Relaxed structures from a DFT study of one Bi atom on free-standing monolayer 1H-WSe2 with a vacancy of one W and all its six Se neighbours

They can include metastable forms and reference structures, such as a clean host or a free molecule. Learned potentials proposed many of the starting structures, and made any amorphous part.

A slab (BiSe48W26, net moment 1 μB), relaxed in r2SCAN+rVV10:
75
Lattice="14.8463 8.5715 0 -14.8463 8.5715 0 0 0 17" pbc="T T F"
Se -4.908 4.724 6.849
Se -1.595 4.664 6.836
Se 1.59 4.664 6.836
Se 4.903 4.724 6.849
Se -8.255 4.785 6.843
Se 8.25 4.785 6.844
Se -3.287 7.617 6.85
Se -0.002 7.636 6.842
Se 3.282 7.617 6.85
Se -10.028 7.656 6.84
Se 10.023 7.656 6.84
Se -1.628 10.556 6.849
Se 1.623 10.556 6.849
Se -3.223 13.462 6.841
Se 3.218 13.462 6.841
Se -3.033 1.772 6.865
Se 3.029 1.772 6.865
Se -6.623 7.637 6.85
Se 6.618 7.637 6.85
Se -8.322 10.489 6.852
Se -4.94 10.519 6.851
Se 4.936 10.519 6.851
Se 8.317 10.489 6.852
Se -0.002 13.621 6.868
Bi -0.003 0.052 8.5
W -4.836 2.814 8.501
W -1.355 2.805 8.499
W 1.351 2.805 8.499
W 4.832 2.815 8.501
W -6.586 5.714 8.502
W -3.257 5.676 8.501
W -0.002 5.696 8.5
W 3.253 5.676 8.501
W 6.581 5.714 8.502
W -9.937 5.758 8.501
W 9.932 5.758 8.501
W -11.752 8.391 8.501
W 11.748 8.391 8.5
W -8.318 8.581 8.502
W -4.95 8.591 8.502
W -1.642 8.611 8.502
W 1.637 8.611 8.502
W 4.945 8.591 8.502
W 8.314 8.581 8.502
W -6.624 11.447 8.502
W 6.62 11.447 8.502
W -3.274 11.514 8.502
W 3.27 11.514 8.502
W -0.002 11.561 8.502
W -1.711 14.574 8.501
W 1.706 14.573 8.501
Se -3.032 1.772 10.135
Se 3.027 1.773 10.135
Se -0.002 13.622 10.134
Se -4.907 4.724 10.153
Se -1.594 4.662 10.164
Se 1.589 4.662 10.164
Se 4.902 4.724 10.153
Se -8.255 4.786 10.16
Se 8.25 4.786 10.16
Se -6.623 7.637 10.154
Se -3.287 7.616 10.154
Se -0.002 7.635 10.161
Se 3.282 7.616 10.154
Se 6.619 7.637 10.154
Se -10.029 7.657 10.163
Se 10.024 7.657 10.163
Se -8.323 10.489 10.151
Se -4.94 10.519 10.153
Se 4.936 10.519 10.153
Se 8.318 10.489 10.151
Se -1.628 10.556 10.155
Se 1.623 10.556 10.155
Se -3.222 13.463 10.162
Se 3.217 13.462 10.162

A slab (BiSe48W26, net moment 1 μB), relaxed in r2SCAN+rVV10:
75
Lattice="14.8463 8.5715 0 -14.8463 8.5715 0 0 0 17" pbc="T T F"
Se -1.602 4.642 6.839
Se 1.594 4.639 6.84
Se 4.907 4.711 6.847
Se 8.249 4.763 6.841
Se -10.033 7.633 6.84
Se -6.625 7.617 6.849
Se -3.288 7.6 6.849
Se -0.003 7.613 6.842
Se 3.283 7.598 6.849
Se 6.624 7.618 6.848
Se 10.027 7.629 6.836
Se -8.313 10.467 6.847
Se -4.938 10.5 6.848
Se -1.623 10.543 6.848
Se 4.938 10.497 6.849
Se 8.318 10.467 6.848
Se 6.591 13.335 6.842
Se -3.227 13.442 6.836
Se 3.218 13.436 6.839
Se 3.066 1.771 6.866
Se -4.908 4.703 6.851
Se 11.813 10.319 6.865
Se 1.618 10.542 6.851
Se -0.004 13.643 6.865
W -1.376 2.781 8.5
W 1.388 2.774 8.5
W 4.85 2.801 8.5
W -6.587 5.694 8.5
W -3.257 5.66 8.5
W -0.004 5.67 8.5
W 3.255 5.658 8.5
W 6.585 5.696 8.5
W 9.929 5.733 8.5
W 11.757 8.35 8.5
W -11.75 8.388 8.5
W -8.319 8.563 8.5
W -4.951 8.573 8.5
W -1.641 8.594 8.5
W 1.637 8.592 8.5
W 4.948 8.57 8.5
W 8.319 8.562 8.5
Bi 14.817 8.555 8.498
W -6.622 11.427 8.5
W 6.621 11.426 8.5
W 10.008 11.36 8.5
W -3.272 11.496 8.5
W 3.273 11.493 8.5
W -0.005 11.56 8.5
W 4.908 14.306 8.5
W -1.738 14.579 8.5
W 1.72 14.562 8.5
Se 3.066 1.771 10.134
Se -4.908 4.703 10.149
Se 11.813 10.319 10.135
Se 1.618 10.542 10.149
Se -0.005 13.643 10.135
Se -1.602 4.641 10.162
Se 1.594 4.638 10.161
Se 4.907 4.711 10.153
Se 8.249 4.763 10.16
Se -10.033 7.634 10.161
Se -6.625 7.617 10.152
Se -3.288 7.6 10.152
Se -0.003 7.613 10.159
Se 3.283 7.598 10.152
Se 6.624 7.618 10.152
Se 10.027 7.629 10.164
Se -8.314 10.467 10.153
Se -4.938 10.5 10.152
Se -1.623 10.543 10.152
Se 4.938 10.497 10.152
Se 8.318 10.467 10.152
Se 6.591 13.335 10.159
Se -3.227 13.442 10.164
Se 3.218 13.436 10.162

A slab (BiSe48W26, net moment 1 μB), relaxed in r2SCAN+rVV10:
75
Lattice="14.8463 8.5715 0 -14.8463 8.5715 0 0 0 17" pbc="T T F"
Se -1.596 4.639 6.839
Se 1.601 4.642 6.838
Se -4.91 4.711 6.847
Se -8.252 4.764 6.841
Se 8.253 4.764 6.842
Se -10.03 7.629 6.835
Se -6.626 7.617 6.848
Se -3.285 7.598 6.849
Se 0.001 7.613 6.842
Se 3.286 7.601 6.848
Se 6.623 7.617 6.849
Se 10.031 7.633 6.839
Se -8.32 10.467 6.848
Se -4.94 10.497 6.848
Se 1.621 10.543 6.848
Se 4.936 10.5 6.848
Se 8.311 10.467 6.847
Se -3.22 13.435 6.838
Se 3.224 13.442 6.836
Se -3.069 1.771 6.865
Se 4.907 4.704 6.851
Se -11.813 10.32 6.865
Se -1.62 10.542 6.851
Se 0.002 13.642 6.865
W -4.851 2.8 8.499
W -1.39 2.775 8.498
W 1.375 2.782 8.5
W -9.931 5.733 8.5
W -6.587 5.695 8.5
W -3.257 5.659 8.499
W 0.002 5.671 8.5
W 3.256 5.661 8.5
W 6.585 5.694 8.5
W -11.758 8.35 8.5
W 11.749 8.386 8.498
W -8.321 8.562 8.5
W -4.95 8.57 8.5
W -1.639 8.592 8.5
W 1.639 8.594 8.5
W 4.949 8.573 8.5
W 8.317 8.562 8.5
W -10.009 11.36 8.499
W -6.623 11.426 8.5
W 6.62 11.427 8.5
W -3.275 11.492 8.5
W 3.27 11.496 8.5
W 0.003 11.56 8.499
W -4.91 14.306 8.5
W -1.722 14.562 8.5
W 1.735 14.578 8.5
Bi 0.027 17.124 8.504
Se -3.066 1.77 10.132
Se 4.906 4.703 10.149
Se -11.813 10.32 10.135
Se -1.62 10.542 10.149
Se 0.002 13.643 10.135
Se -1.595 4.639 10.16
Se 1.6 4.642 10.161
Se -4.909 4.71 10.153
Se -8.251 4.764 10.16
Se 8.254 4.764 10.158
Se -10.03 7.629 10.165
Se -6.626 7.618 10.152
Se -3.285 7.598 10.151
Se 0 7.613 10.158
Se 3.286 7.601 10.152
Se 6.624 7.617 10.151
Se 10.032 7.633 10.16
Se -8.32 10.467 10.152
Se -4.94 10.497 10.152
Se 1.621 10.543 10.152
Se 4.936 10.5 10.152
Se 8.312 10.467 10.153
Se -3.22 13.436 10.161
Se 3.224 13.442 10.164
